Relaxed structures from a DFT study of Zr on Mo's site in free-standing monolayer 2H-MoSe2

They can include metastable forms and reference structures, such as a clean host or a free molecule. Learned potentials proposed many of the starting structures, and made any amorphous part.

A slab (Mo35Se72Zr, charge +1, net moment 1 μB), relaxed in HSE06:
108
Lattice="19.6876 0 0 -9.8438 17.05 0 0 0 19" pbc="T T F"
Se 6.572 1.898 7.848
Se 9.844 1.898 7.845
Se 13.116 1.898 7.848
Se 0.001 2.032 7.822
Se 4.93 4.742 7.847
Se 8.206 4.737 7.848
Se 11.482 4.738 7.848
Se 14.758 4.742 7.848
Se -1.655 4.8 7.83
Se 1.656 4.8 7.829
Se -3.287 7.592 7.845
Se 0.001 7.599 7.848
Se 3.288 7.592 7.846
Se 6.566 7.576 7.845
Se 9.844 7.574 7.849
Se 13.122 7.576 7.845
Se -4.912 10.407 7.846
Se -1.636 10.421 7.844
Se 1.638 10.421 7.844
Se 4.913 10.407 7.846
Se 8.202 10.409 7.847
Se 11.486 10.409 7.848
Se -6.513 13.215 7.828
Se 6.515 13.216 7.829
Se -3.262 13.25 7.848
Se 0.001 13.257 7.844
Se 3.264 13.25 7.848
Se -8.08 16.032 7.822
Se 8.085 16.033 7.822
Se -4.857 16.083 7.829
Se -1.625 16.1 7.846
Se 1.626 16.1 7.846
Se 4.86 16.083 7.83
Se 3.281 1.892 7.872
Se 16.407 1.894 7.87
Se 9.846 13.262 7.871
Zr 0.003 -0.001 9.5
Mo 9.844 0.005 9.5
Mo 4.934 2.849 9.5
Mo 8.209 2.842 9.5
Mo 11.48 2.842 9.5
Mo 14.755 2.848 9.5
Mo -1.662 2.954 9.5
Mo 1.661 2.955 9.5
Mo -3.29 5.705 9.5
Mo 0.001 5.707 9.5
Mo 3.291 5.703 9.5
Mo 6.566 5.687 9.5
Mo 9.844 5.683 9.5
Mo 13.122 5.687 9.5
Mo -1.643 8.535 9.5
Mo 1.645 8.535 9.5
Mo 4.926 8.522 9.5
Mo 8.202 8.52 9.5
Mo 11.487 8.52 9.5
Mo 14.762 8.522 9.5
Mo -6.548 11.349 9.5
Mo 6.55 11.348 9.5
Mo -3.273 11.358 9.5
Mo 0.001 11.366 9.5
Mo 3.274 11.358 9.5
Mo 9.844 11.353 9.5
Mo -8.113 14.132 9.5
Mo 8.116 14.134 9.5
Mo -4.901 14.196 9.5
Mo -1.629 14.205 9.5
Mo 1.631 14.206 9.5
Mo 4.902 14.196 9.5
Mo -6.451 17.01 9.5
Mo -3.258 17.047 9.5
Mo 3.259 17.048 9.5
Mo 6.455 17.013 9.5
Se 3.281 1.893 11.128
Se 16.407 1.894 11.13
Se 9.846 13.262 11.129
Se 6.572 1.898 11.152
Se 9.844 1.898 11.154
Se 13.116 1.898 11.152
Se 0.001 2.032 11.178
Se 4.93 4.742 11.152
Se 8.206 4.737 11.151
Se 11.482 4.738 11.151
Se 14.758 4.742 11.152
Se -1.655 4.801 11.17
Se 1.656 4.8 11.171
Se -3.287 7.592 11.154
Se 0.001 7.599 11.151
Se 3.288 7.592 11.154
Se 6.566 7.576 11.154
Se 9.844 7.574 11.151
Se 13.123 7.576 11.154
Se -4.912 10.407 11.154
Se -1.636 10.421 11.155
Se 1.638 10.421 11.155
Se 4.913 10.407 11.154
Se 8.202 10.409 11.152
Se 11.486 10.409 11.152
Se -6.513 13.215 11.172
Se 6.515 13.216 11.171
Se -3.262 13.25 11.151
Se 0.001 13.257 11.155
Se 3.264 13.25 11.152
Se -8.08 16.032 11.178
Se 8.085 16.033 11.178
Se -4.857 16.082 11.172
Se -1.624 16.1 11.154
Se 1.626 16.101 11.154
Se 4.859 16.083 11.17

A slab (Mo35Se72Zr, net moment 2 μB), relaxed in HSE06:
108
Lattice="19.6876 0 0 -9.8438 17.05 0 0 0 19" pbc="T T F"
Se 9.843 1.896 7.849
Se 13.12 1.896 7.85
Se -0.006 2.023 7.806
Se 8.206 4.737 7.848
Se 14.761 4.741 7.848
Se -1.651 4.799 7.832
Se -3.284 7.592 7.848
Se 0.004 7.596 7.847
Se 3.284 7.589 7.844
Se 6.564 7.576 7.849
Se 13.124 7.577 7.848
Se -4.911 10.41 7.848
Se -1.636 10.422 7.846
Se 1.637 10.42 7.846
Se 4.911 10.407 7.847
Se 8.202 10.413 7.85
Se 11.487 10.413 7.848
Se -6.512 13.22 7.832
Se 3.262 13.25 7.848
Se 6.513 13.218 7.829
Se -3.264 13.255 7.847
Se -0.001 13.257 7.846
Se -8.094 16.033 7.806
Se 8.092 16.038 7.831
Se -1.629 16.099 7.844
Se 1.625 16.099 7.847
Se 4.86 16.081 7.83
Se 3.292 1.9 7.851
Se 6.571 1.896 7.851
Se 16.415 1.893 7.876
Se 4.928 4.743 7.851
Se 11.483 4.736 7.851
Se 1.656 4.77 7.851
Se 9.844 7.576 7.851
Se 9.847 13.269 7.876
Se -4.885 16.099 7.851
Zr 0.037 0.02 9.5
Mo 3.335 0.011 9.5
Mo 9.841 0 9.5
Mo 4.929 2.846 9.5
Mo 8.208 2.846 9.5
Mo 11.482 2.84 9.5
Mo 14.757 2.849 9.5
Mo 1.677 2.882 9.5
Mo -1.644 2.951 9.5
Mo -3.29 5.703 9.5
Mo -0.004 5.71 9.5
Mo 3.292 5.71 9.5
Mo 6.569 5.685 9.5
Mo 9.844 5.683 9.5
Mo 13.124 5.686 9.5
Mo -4.923 8.524 9.5
Mo -1.639 8.536 9.5
Mo 1.645 8.533 9.5
Mo 4.92 8.522 9.5
Mo 8.201 8.523 9.5
Mo 11.487 8.522 9.5
Mo -6.549 11.349 9.5
Mo 6.547 11.349 9.5
Mo -3.271 11.362 9.5
Mo 0 11.366 9.5
Mo 3.273 11.359 9.5
Mo 9.846 11.355 9.5
Mo 8.111 14.137 9.5
Mo -8.109 14.15 9.5
Mo -4.9 14.191 9.5
Mo -1.631 14.207 9.5
Mo 1.63 14.205 9.5
Mo 4.899 14.194 9.5
Mo -3.252 17.045 9.5
Mo 3.259 17.044 9.5
Mo 6.456 17.005 9.5
Se 3.292 1.9 11.149
Se 6.571 1.896 11.149
Se 16.415 1.893 11.124
Se 4.928 4.743 11.149
Se 11.483 4.736 11.15
Se 1.656 4.77 11.149
Se 9.844 7.576 11.15
Se 9.847 13.269 11.124
Se -4.885 16.099 11.149
Se 9.843 1.896 11.151
Se 13.12 1.896 11.15
Se -0.006 2.023 11.194
Se 8.206 4.737 11.152
Se 14.761 4.741 11.152
Se -1.651 4.799 11.168
Se -3.284 7.592 11.152
Se 0.004 7.595 11.153
Se 3.284 7.589 11.156
Se 6.564 7.576 11.151
Se 13.124 7.577 11.152
Se -4.911 10.41 11.152
Se -1.636 10.422 11.155
Se 1.637 10.42 11.154
Se 4.911 10.407 11.153
Se 8.202 10.414 11.15
Se 11.487 10.413 11.152
Se -6.512 13.22 11.168
Se 3.262 13.25 11.152
Se 6.513 13.218 11.171
Se -3.264 13.255 11.153
Se -0.001 13.257 11.154
Se -8.094 16.033 11.194
Se 8.092 16.038 11.169
Se -1.629 16.099 11.156
Se 1.625 16.099 11.153
Se 4.86 16.081 11.171

A slab (Mo35Se72Zr), relaxed in HSE06:
108
Lattice="19.6876 0 0 -9.8438 17.05 0 0 0 19" pbc="T T F"
Se 3.303 1.898 7.848
Se 9.846 1.895 7.848
Se 13.128 1.895 7.848
Se 0.001 2.02 7.84
Se 8.208 4.738 7.847
Se 14.766 4.733 7.848
Se -1.649 4.813 7.824
Se 0.004 7.599 7.847
Se 3.285 7.593 7.842
Se 9.845 7.572 7.847
Se 13.126 7.575 7.848
Se -4.915 10.415 7.845
Se -1.64 10.425 7.846
Se 1.637 10.422 7.848
Se 4.911 10.408 7.841
Se 11.489 10.407 7.85
Se 3.265 13.246 7.846
Se 9.852 13.241 7.848
Se -3.275 13.257 7.847
Se -0.005 13.258 7.846
Se -8.101 16.044 7.751
Se 8.095 16.039 7.84
Se -1.634 16.098 7.845
Se 4.851 16.071 7.824
Se 6.575 1.897 7.85
Se 16.437 1.877 7.886
Se 4.93 4.745 7.851
Se 11.487 4.735 7.852
Se 1.661 4.775 7.851
Se -3.285 7.594 7.85
Se 6.565 7.576 7.85
Se 8.2 10.408 7.851
Se -6.549 13.238 7.854
Se 6.539 13.224 7.851
Se -4.895 16.102 7.854
Se 1.625 16.098 7.85
Mo 3.32 0.016 9.5
Mo 6.587 -0.001 9.5
Mo 9.839 0.001 9.5
Mo 4.934 2.846 9.5
Mo 8.213 2.846 9.5
Mo 11.488 2.836 9.5
Mo 14.767 2.841 9.5
Mo 1.69 2.883 9.5
Mo -1.62 2.977 9.5
Mo -3.287 5.698 9.5
Mo -0.007 5.714 9.5
Mo 3.295 5.716 9.5
Mo 6.571 5.684 9.5
Mo 9.846 5.682 9.5
Mo 13.132 5.683 9.5
Mo -4.925 8.528 9.5
Mo -1.638 8.538 9.5
Mo 1.646 8.533 9.5
Mo 4.918 8.527 9.5
Mo 8.207 8.518 9.5
Mo 11.485 8.514 9.5
Mo -6.549 11.346 9.5
Mo 6.541 11.338 9.5
Mo -3.277 11.364 9.5
Mo -0.003 11.368 9.5
Mo 3.277 11.358 9.5
Mo 9.846 11.353 9.5
Mo 8.193 14.145 9.5
Mo -4.909 14.201 9.5
Mo -1.636 14.206 9.5
Mo 1.63 14.2 9.5
Mo 4.892 14.199 9.5
Mo 11.489 14.167 9.5
Zr -9.738 16.989 9.5
Mo 3.266 17.047 9.5
Mo 6.456 16.965 9.5
Se 6.575 1.897 11.149
Se 16.437 1.877 11.114
Se 4.93 4.745 11.149
Se 11.487 4.735 11.147
Se 1.661 4.775 11.148
Se -3.286 7.594 11.149
Se 6.565 7.576 11.149
Se 8.2 10.408 11.149
Se 11.489 10.407 11.149
Se -6.549 13.238 11.146
Se 6.539 13.224 11.148
Se -4.895 16.102 11.146
Se 1.625 16.098 11.149
Se 3.303 1.898 11.151
Se 9.846 1.895 11.152
Se 13.127 1.895 11.151
Se 0.001 2.02 11.159
Se 8.208 4.738 11.152
Se 14.766 4.733 11.151
Se -1.649 4.813 11.176
Se 0.004 7.6 11.153
Se 3.285 7.593 11.158
Se 9.845 7.572 11.152
Se 13.125 7.575 11.152
Se -4.915 10.415 11.155
Se -1.64 10.425 11.154
Se 1.637 10.422 11.152
Se 4.911 10.408 11.158
Se 3.265 13.246 11.153
Se 9.851 13.24 11.151
Se -3.275 13.257 11.152
Se -0.004 13.258 11.154
Se -8.102 16.044 11.249
Se 8.095 16.039 11.159
Se -1.634 16.099 11.155
Se 4.851 16.071 11.175

A slab (Mo35Se72Zr), relaxed in HSE06:
108
Lattice="19.6876 0 0 -9.8438 17.05 0 0 0 19" pbc="T T F"
Se 9.844 1.896 7.85
Se -0.006 2.025 7.809
Se 8.206 4.737 7.849
Se 14.761 4.741 7.85
Se -1.651 4.8 7.834
Se -3.284 7.592 7.849
Se 0.004 7.596 7.848
Se 3.284 7.59 7.844
Se 6.564 7.576 7.85
Se 13.124 7.577 7.849
Se -4.91 10.41 7.849
Se -1.636 10.422 7.847
Se 1.637 10.421 7.847
Se 4.911 10.407 7.848
Se 11.487 10.413 7.849
Se -6.512 13.22 7.833
Se 6.512 13.218 7.831
Se -3.263 13.255 7.848
Se 0 13.257 7.847
Se 3.262 13.25 7.85
Se -8.092 16.032 7.807
Se 8.094 16.039 7.834
Se -1.628 16.099 7.845
Se 1.625 16.1 7.848
Se 4.86 16.081 7.833
Se 3.292 1.9 7.851
Se 6.572 1.896 7.851
Se 13.12 1.896 7.852
Se 16.414 1.894 7.876
Se 4.928 4.743 7.851
Se 11.483 4.737 7.852
Se 1.656 4.772 7.851
Se 9.844 7.576 7.851
Se 8.202 10.414 7.85
Se 9.847 13.269 7.876
Se -4.883 16.098 7.851
Zr 0.037 0.019 9.5
Mo 3.337 0.009 9.5
Mo 9.841 0 9.501
Mo 4.93 2.846 9.5
Mo 8.209 2.846 9.501
Mo 11.482 2.841 9.501
Mo 14.758 2.849 9.502
Mo 1.676 2.885 9.5
Mo -1.646 2.95 9.501
Mo -3.29 5.705 9.501
Mo -0.004 5.712 9.501
Mo 3.292 5.711 9.5
Mo 6.569 5.685 9.5
Mo 9.844 5.683 9.501
Mo 13.124 5.686 9.501
Mo -4.923 8.524 9.501
Mo -1.639 8.536 9.501
Mo 1.645 8.534 9.501
Mo 4.921 8.523 9.501
Mo 8.201 8.523 9.501
Mo 11.487 8.522 9.501
Mo -6.549 11.349 9.501
Mo 6.547 11.349 9.501
Mo -3.271 11.362 9.501
Mo 0 11.367 9.501
Mo 3.273 11.359 9.501
Mo 9.846 11.356 9.501
Mo -8.111 14.148 9.5
Mo 8.112 14.136 9.501
Mo -4.9 14.191 9.501
Mo -1.631 14.207 9.501
Mo 1.63 14.205 9.502
Mo 4.898 14.194 9.502
Mo -3.252 17.045 9.5
Mo 3.258 17.045 9.502
Mo 6.455 17.008 9.502
Se 3.292 1.9 11.148
Se 6.571 1.896 11.149
Se 16.415 1.894 11.127
Se 4.928 4.742 11.149
Se 1.656 4.771 11.149
Se 9.848 13.269 11.125
Se -4.884 16.099 11.15
Se 9.843 1.896 11.152
Se 13.12 1.896 11.152
Se -0.005 2.025 11.192
Se 8.206 4.737 11.152
Se 11.483 4.737 11.151
Se 14.761 4.742 11.153
Se -1.651 4.8 11.168
Se -3.284 7.593 11.153
Se 0.004 7.596 11.154
Se 3.284 7.589 11.157
Se 6.564 7.576 11.152
Se 9.844 7.576 11.15
Se 13.124 7.577 11.153
Se -4.91 10.41 11.153
Se -1.636 10.422 11.156
Se 1.637 10.42 11.155
Se 4.911 10.407 11.154
Se 8.202 10.413 11.151
Se 11.487 10.413 11.152
Se -6.512 13.22 11.169
Se 3.262 13.25 11.153
Se 6.513 13.218 11.171
Se -3.263 13.255 11.154
Se -0.001 13.257 11.155
Se -8.092 16.033 11.193
Se 8.095 16.039 11.17
Se -1.629 16.099 11.157
Se 1.624 16.099 11.155
Se 4.86 16.081 11.172

A slab (Mo35Se72Zr, charge +2, net moment 2 μB), relaxed in HSE06:
108
Lattice="19.6876 0 0 -9.8438 17.05 0 0 0 19" pbc="T T F"
Se 6.573 1.896 7.848
Se 9.842 1.896 7.844
Se 13.118 1.899 7.847
Se -0.002 2.034 7.82
Se 4.928 4.739 7.845
Se 8.206 4.739 7.849
Se 11.484 4.736 7.848
Se 14.758 4.74 7.848
Se -1.653 4.803 7.828
Se 1.657 4.799 7.827
Se -3.284 7.591 7.845
Se 0 7.598 7.848
Se 3.288 7.592 7.847
Se 6.568 7.574 7.846
Se 9.842 7.574 7.848
Se 13.124 7.578 7.844
Se -4.913 10.406 7.845
Se -1.635 10.423 7.844
Se 1.64 10.42 7.844
Se 4.913 10.406 7.846
Se 8.203 10.412 7.844
Se 11.488 10.409 7.848
Se -6.513 13.218 7.826
Se -3.262 13.249 7.849
Se 6.516 13.214 7.826
Se 0 13.255 7.843
Se 3.264 13.252 7.847
Se -8.08 16.031 7.821
Se 8.083 16.034 7.82
Se -4.86 16.081 7.826
Se -1.625 16.102 7.845
Se 1.628 16.099 7.845
Se 4.858 16.081 7.828
Se 3.28 1.894 7.872
Se 16.413 1.891 7.869
Se 9.843 13.261 7.871
Mo 9.848 0.003 9.501
Mo 13.103 0 9.501
Mo 4.937 2.849 9.501
Mo 8.21 2.843 9.501
Mo 11.477 2.839 9.501
Mo 14.761 2.844 9.501
Mo -1.661 2.959 9.501
Mo 1.657 2.956 9.501
Mo -3.291 5.703 9.501
Mo 0.005 5.705 9.501
Mo 3.292 5.702 9.501
Mo 6.561 5.684 9.501
Mo 9.847 5.682 9.501
Mo 13.123 5.691 9.501
Mo -1.643 8.538 9.501
Mo 1.642 8.534 9.501
Mo 4.929 8.521 9.501
Mo 8.201 8.525 9.501
Mo 11.486 8.517 9.501
Mo 14.765 8.52 9.501
Mo 6.552 11.347 9.501
Mo 9.844 11.35 9.501
Mo -6.547 11.354 9.501
Mo -3.274 11.355 9.501
Mo 0.004 11.365 9.501
Mo 3.274 11.361 9.501
Mo -8.113 14.131 9.5
Mo 8.112 14.135 9.5
Mo -4.901 14.197 9.501
Mo -1.627 14.208 9.501
Mo 1.629 14.204 9.501
Mo 4.905 14.193 9.5
Zr -9.839 17.048 9.499
Mo -6.451 17.009 9.501
Mo -3.263 17.043 9.501
Mo 6.452 17.007 9.5
Se 3.28 1.894 11.13
Se 16.413 1.89 11.132
Se 9.842 13.262 11.13
Se 6.573 1.896 11.154
Se 9.842 1.896 11.158
Se 13.118 1.899 11.154
Se -0.002 2.033 11.18
Se 4.928 4.74 11.157
Se 8.206 4.739 11.154
Se 11.484 4.736 11.154
Se 14.758 4.74 11.154
Se -1.653 4.802 11.174
Se 1.657 4.798 11.175
Se -3.284 7.591 11.157
Se -0.001 7.598 11.155
Se 3.288 7.592 11.156
Se 6.568 7.574 11.157
Se 9.842 7.574 11.154
Se 13.124 7.578 11.158
Se -4.913 10.406 11.156
Se -1.635 10.423 11.158
Se 1.64 10.42 11.158
Se 4.913 10.407 11.155
Se 8.203 10.412 11.157
Se 11.488 10.409 11.153
Se -6.513 13.219 11.176
Se -3.261 13.249 11.153
Se 6.516 13.215 11.174
Se 0 13.255 11.158
Se 3.264 13.252 11.155
Se -8.082 16.032 11.18
Se 8.084 16.034 11.179
Se -4.86 16.081 11.176
Se -1.624 16.102 11.156
Se 1.628 16.099 11.157
Se 4.859 16.081 11.173

A slab (Mo35Se72Zr, charge -1, net moment 1 μB), relaxed in r2SCAN+rVV10:
108
Lattice="19.822 0 0 -9.911 17.1663 0 0 0 19" pbc="T T F"
Se 3.309 1.905 7.85
Se 6.613 1.906 7.844
Se 9.912 1.906 7.842
Se 13.215 1.906 7.842
Se 0 2.02 7.815
Se -1.658 4.827 7.828
Se 1.666 4.804 7.841
Se 4.958 4.772 7.845
Se 8.261 4.768 7.843
Se 11.564 4.767 7.844
Se 14.868 4.768 7.843
Se -3.304 7.643 7.841
Se 0.004 7.648 7.839
Se 3.307 7.642 7.837
Se 6.608 7.629 7.844
Se 9.912 7.628 7.843
Se 13.216 7.629 7.842
Se -4.945 10.485 7.838
Se -1.647 10.493 7.839
Se 1.65 10.492 7.839
Se 4.946 10.482 7.837
Se 8.258 10.486 7.844
Se 11.567 10.486 7.844
Se -6.583 13.326 7.842
Se -3.291 13.344 7.84
Se 0 13.346 7.839
Se 3.29 13.338 7.839
Se 6.584 13.321 7.841
Se 9.915 13.348 7.849
Se -8.158 16.154 7.78
Se -4.921 16.204 7.842
Se -1.642 16.206 7.838
Se 1.64 16.206 7.841
Se 4.902 16.188 7.828
Se 8.162 16.156 7.815
Se 16.536 1.897 7.869
Mo 1.679 2.911 9.5
Mo 4.961 2.862 9.5
Mo 8.264 2.861 9.499
Mo 11.564 2.858 9.499
Mo 14.866 2.861 9.499
Mo -1.648 2.961 9.5
Mo -3.309 5.743 9.499
Mo 3.312 5.749 9.5
Mo 6.611 5.723 9.499
Mo 9.912 5.721 9.499
Mo 13.218 5.722 9.499
Mo 0 5.751 9.499
Mo -4.953 8.586 9.499
Mo -1.649 8.594 9.499
Mo 1.655 8.592 9.499
Mo 4.953 8.585 9.5
Mo 8.26 8.58 9.499
Mo 11.565 8.578 9.499
Mo -6.589 11.426 9.499
Mo -3.294 11.439 9.499
Mo 0.001 11.444 9.499
Mo 3.298 11.436 9.499
Mo 6.588 11.423 9.5
Mo 9.912 11.438 9.5
Mo -8.229 14.261 9.5
Mo -4.933 14.292 9.499
Mo -1.643 14.3 9.499
Mo 1.644 14.297 9.499
Mo 4.93 14.29 9.499
Mo 8.23 14.257 9.5
Zr -9.862 17.139 9.5
Mo 6.524 17.112 9.5
Mo -6.554 17.161 9.5
Mo -3.278 17.159 9.499
Mo -0.001 17.163 9.499
Mo 3.283 17.16 9.499
Se 3.309 1.905 11.15
Se 16.536 1.897 11.13
Se 6.613 1.906 11.155
Se 9.912 1.906 11.156
Se 13.215 1.906 11.156
Se 0 2.021 11.185
Se -1.658 4.827 11.171
Se 1.666 4.805 11.159
Se 4.958 4.772 11.155
Se 8.261 4.768 11.156
Se 11.564 4.767 11.154
Se 14.868 4.768 11.156
Se -3.304 7.643 11.158
Se 0.004 7.648 11.159
Se 3.306 7.642 11.162
Se 6.608 7.629 11.155
Se 9.912 7.628 11.156
Se 13.216 7.629 11.156
Se -4.945 10.485 11.16
Se -1.647 10.493 11.159
Se 1.649 10.492 11.159
Se 4.946 10.482 11.162
Se 8.257 10.486 11.155
Se 11.567 10.486 11.154
Se -6.583 13.326 11.157
Se -3.291 13.344 11.159
Se 0 13.346 11.159
Se 3.29 13.338 11.159
Se 6.583 13.321 11.158
Se 9.915 13.348 11.15
Se -8.157 16.153 11.22
Se -4.92 16.204 11.157
Se -1.641 16.206 11.16
Se 1.639 16.206 11.158
Se 4.902 16.188 11.17
Se 8.161 16.156 11.185

A slab (Mo35Se72Zr, charge -1, net moment 1 μB), relaxed in HSE06:
108
Lattice="19.6876 0 0 -9.8438 17.05 0 0 0 19" pbc="T T F"
Se 9.844 1.894 7.85
Se 13.124 1.893 7.849
Se -0.001 2.012 7.819
Se 8.205 4.737 7.85
Se 14.767 4.737 7.85
Se -1.647 4.799 7.832
Se 1.654 4.772 7.848
Se -3.283 7.593 7.848
Se 0.004 7.597 7.847
Se 3.283 7.591 7.844
Se 9.844 7.576 7.85
Se 13.126 7.578 7.85
Se -4.912 10.415 7.845
Se -1.638 10.423 7.846
Se 1.637 10.421 7.847
Se 4.912 10.411 7.844
Se -6.54 13.237 7.849
Se 3.266 13.248 7.847
Se 6.538 13.232 7.848
Se -3.271 13.255 7.847
Se -0.002 13.257 7.846
Se -8.1 16.043 7.782
Se 8.101 16.045 7.819
Se -4.89 16.095 7.849
Se -1.632 16.097 7.845
Se 1.626 16.096 7.848
Se 4.865 16.077 7.832
Se 3.288 1.893 7.857
Se 6.569 1.894 7.851
Se 16.424 1.884 7.881
Se 4.924 4.741 7.852
Se 11.485 4.736 7.851
Se 6.563 7.578 7.851
Se 8.2 10.415 7.851
Se 11.488 10.414 7.851
Se 9.848 13.256 7.857
Mo 4.929 2.844 9.5
Mo 8.208 2.843 9.499
Mo 11.485 2.839 9.499
Mo 14.762 2.844 9.499
Mo 1.673 2.892 9.5
Mo -1.636 2.952 9.5
Mo -3.286 5.705 9.499
Mo -0.002 5.714 9.5
Mo 3.289 5.711 9.5
Mo 6.566 5.685 9.499
Mo 9.845 5.683 9.499
Mo 13.128 5.684 9.499
Mo -4.921 8.529 9.499
Mo -1.638 8.537 9.499
Mo 1.644 8.535 9.499
Mo 4.918 8.527 9.499
Mo 8.204 8.521 9.499
Mo 11.485 8.52 9.499
Mo -6.545 11.349 9.499
Mo 6.542 11.346 9.499
Mo -3.274 11.363 9.499
Mo 0 11.367 9.499
Mo 3.274 11.359 9.499
Mo 9.845 11.359 9.499
Mo -8.175 14.164 9.5
Mo -4.902 14.197 9.499
Mo -1.633 14.204 9.499
Mo 1.632 14.2 9.499
Mo 4.894 14.195 9.499
Mo 8.176 14.155 9.499
Zr -9.794 17.022 9.501
Mo -6.51 17.047 9.5
Mo -3.257 17.044 9.499
Mo -0.003 17.047 9.499
Mo 3.26 17.044 9.499
Mo 6.47 16.99 9.499
Se 3.287 1.893 11.142
Se 6.569 1.894 11.148
Se 9.844 1.894 11.149
Se 13.124 1.893 11.149
Se 16.424 1.884 11.118
Se 4.924 4.741 11.147
Se 8.205 4.737 11.149
Se 11.485 4.736 11.147
Se 14.766 4.737 11.149
Se 6.563 7.578 11.148
Se 9.844 7.576 11.149
Se 13.126 7.578 11.149
Se 8.2 10.415 11.147
Se 11.488 10.414 11.148
Se -6.54 13.237 11.15
Se 9.848 13.256 11.142
Se -0.001 2.013 11.181
Se -1.647 4.799 11.167
Se 1.654 4.772 11.151
Se -3.283 7.593 11.151
Se 0.004 7.597 11.152
Se 3.283 7.591 11.154
Se -4.912 10.415 11.153
Se -1.638 10.423 11.153
Se 1.637 10.421 11.152
Se 4.912 10.411 11.154
Se 3.266 13.248 11.152
Se 6.538 13.231 11.151
Se -3.27 13.255 11.152
Se -0.002 13.257 11.153
Se -8.1 16.043 11.218
Se 8.1 16.044 11.18
Se -4.889 16.095 11.15
Se -1.632 16.097 11.153
Se 1.626 16.096 11.15
Se 4.864 16.077 11.167

A slab (Mo35Se72Zr, charge -2), relaxed in r2SCAN+rVV10:
108
Lattice="19.822 0 0 -9.911 17.1663 0 0 0 19" pbc="T T F"
Se 9.909 1.907 7.847
Se 13.214 1.907 7.842
Se 0.003 2.014 7.794
Se -1.657 4.804 7.84
Se 1.659 4.802 7.845
Se 11.562 4.77 7.847
Se 14.869 4.773 7.845
Se -3.303 7.643 7.842
Se 0 7.645 7.844
Se 3.302 7.64 7.846
Se 9.91 7.631 7.849
Se 13.216 7.633 7.847
Se -4.945 10.488 7.843
Se -1.648 10.494 7.843
Se 1.648 10.492 7.842
Se 4.945 10.485 7.841
Se 8.257 10.491 7.848
Se 11.566 10.493 7.849
Se -6.581 13.331 7.844
Se -3.292 13.345 7.845
Se -0.002 13.347 7.841
Se 3.29 13.344 7.838
Se 6.583 13.33 7.837
Se -8.164 16.162 7.797
Se -4.923 16.203 7.845
Se -1.644 16.207 7.844
Se 1.641 16.207 7.838
Se 4.924 16.203 7.833
Se 8.175 16.163 7.79
Se 3.298 1.904 7.865
Se 6.607 1.905 7.853
Se 16.527 1.906 7.853
Se 4.952 4.77 7.854
Se 8.257 4.769 7.851
Se 6.604 7.63 7.85
Se 9.913 13.36 7.855
Zr 0.002 0.002 9.5
Mo -1.664 2.918 9.499
Mo 1.665 2.917 9.506
Mo 4.957 2.863 9.509
Mo 8.261 2.86 9.506
Mo 11.562 2.86 9.5
Mo 14.865 2.863 9.496
Mo -3.306 5.747 9.5
Mo 3.305 5.747 9.507
Mo 6.606 5.725 9.507
Mo 9.911 5.723 9.504
Mo 13.215 5.725 9.501
Mo -0.001 5.75 9.504
Mo -4.951 8.588 9.502
Mo -1.651 8.595 9.503
Mo 1.65 8.594 9.504
Mo 4.95 8.587 9.504
Mo 8.257 8.584 9.504
Mo 11.564 8.584 9.503
Mo -6.588 11.431 9.503
Mo -3.295 11.441 9.503
Mo 0 11.445 9.502
Mo 3.295 11.441 9.5
Mo 6.587 11.432 9.499
Mo 9.91 11.444 9.501
Mo -8.22 14.267 9.503
Mo -4.932 14.294 9.505
Mo -1.643 14.3 9.503
Mo 1.644 14.3 9.498
Mo 4.933 14.294 9.495
Mo 8.221 14.268 9.497
Mo -6.551 17.151 9.507
Mo -3.281 17.157 9.507
Mo 0.001 17.161 9.501
Mo 3.283 17.157 9.495
Mo 6.554 17.151 9.493
Se 16.525 1.903 11.138
Se 9.908 13.361 11.145
Se 3.296 1.904 11.151
Se 6.609 1.905 11.162
Se 9.914 1.905 11.157
Se 13.216 1.904 11.151
Se -0.003 2.011 11.209
Se -1.66 4.802 11.162
Se 1.656 4.802 11.166
Se 4.952 4.772 11.162
Se 8.259 4.769 11.161
Se 11.565 4.768 11.156
Se 14.869 4.77 11.153
Se -3.303 7.641 11.161
Se -0.001 7.646 11.163
Se 3.302 7.643 11.165
Se 6.605 7.633 11.16
Se 9.911 7.632 11.159
Se 13.216 7.631 11.157
Se -4.945 10.487 11.163
Se -1.647 10.494 11.162
Se 1.649 10.495 11.161
Se 4.945 10.489 11.161
Se 8.255 10.495 11.155
Se 11.565 10.493 11.156
Se -6.583 13.331 11.164
Se -3.29 13.345 11.163
Se 0.003 13.348 11.16
Se 3.293 13.347 11.157
Se 6.582 13.333 11.157
Se -8.171 16.161 11.21
Se -4.922 16.201 11.168
Se -1.64 16.206 11.163
Se 1.646 16.207 11.157
Se 4.925 16.203 11.155
Se 8.17 16.164 11.202
